Relaxed crystal structures

MoIr7 (Fm-3m), relaxed in r2SCAN:
{"group": "Fm-3m", "cell": {"a": 7.705}, "sites": [["Mo", "4a", 0, 0, 0], ["Ir", "4b", 0.5, 0.5, 0.5], ["Ir", "24d", 0, 0.25, 0.25]]}

RhZn7 (Fm-3m), relaxed in r2SCAN:
{"group": "Fm-3m", "cell": {"a": 7.603}, "sites": [["Rh", "4a", 0, 0, 0], ["Zn", "4b", 0.5, 0.5, 0.5], ["Zn", "24d", 0, 0.25, 0.25]]}

Pd7Zn (Fm-3m), relaxed in r2SCAN:
{"group": "Fm-3m", "cell": {"a": 7.779}, "sites": [["Pd", "4a", 0, 0, 0], ["Pd", "24d", 0, 0.25, 0.25], ["Zn", "4b", 0.5, 0.5, 0.5]]}

Pd7Zn (Fm-3m), relaxed in revTPSS:
{"group": "Fm-3m", "cell": {"a": 7.715}, "sites": [["Pd", "4a", 0, 0, 0], ["Pd", "24d", 0, 0.25, 0.25], ["Zn", "4b", 0.5, 0.5, 0.5]]}

CaPb7 (Fm-3m), relaxed in r2SCAN:
{"group": "Fm-3m", "cell": {"a": 9.931}, "sites": [["Ca", "4a", 0, 0, 0], ["Pb", "4b", 0.5, 0.5, 0.5], ["Pb", "24d", 0, 0.25, 0.25]]}

ZrCd7 (Fm-3m), relaxed in r2SCAN:
{"group": "Fm-3m", "cell": {"a": 8.847}, "sites": [["Zr", "4a", 0, 0, 0], ["Cd", "4b", 0.5, 0.5, 0.5], ["Cd", "24d", 0, 0.25, 0.25]]}

NiAu7 (Fm-3m), relaxed in r2SCAN:
{"group": "Fm-3m", "cell": {"a": 8.12}, "sites": [["Ni", "4a", 0, 0, 0], ["Au", "4b", 0.5, 0.5, 0.5], ["Au", "24d", 0, 0.25, 0.25]]}
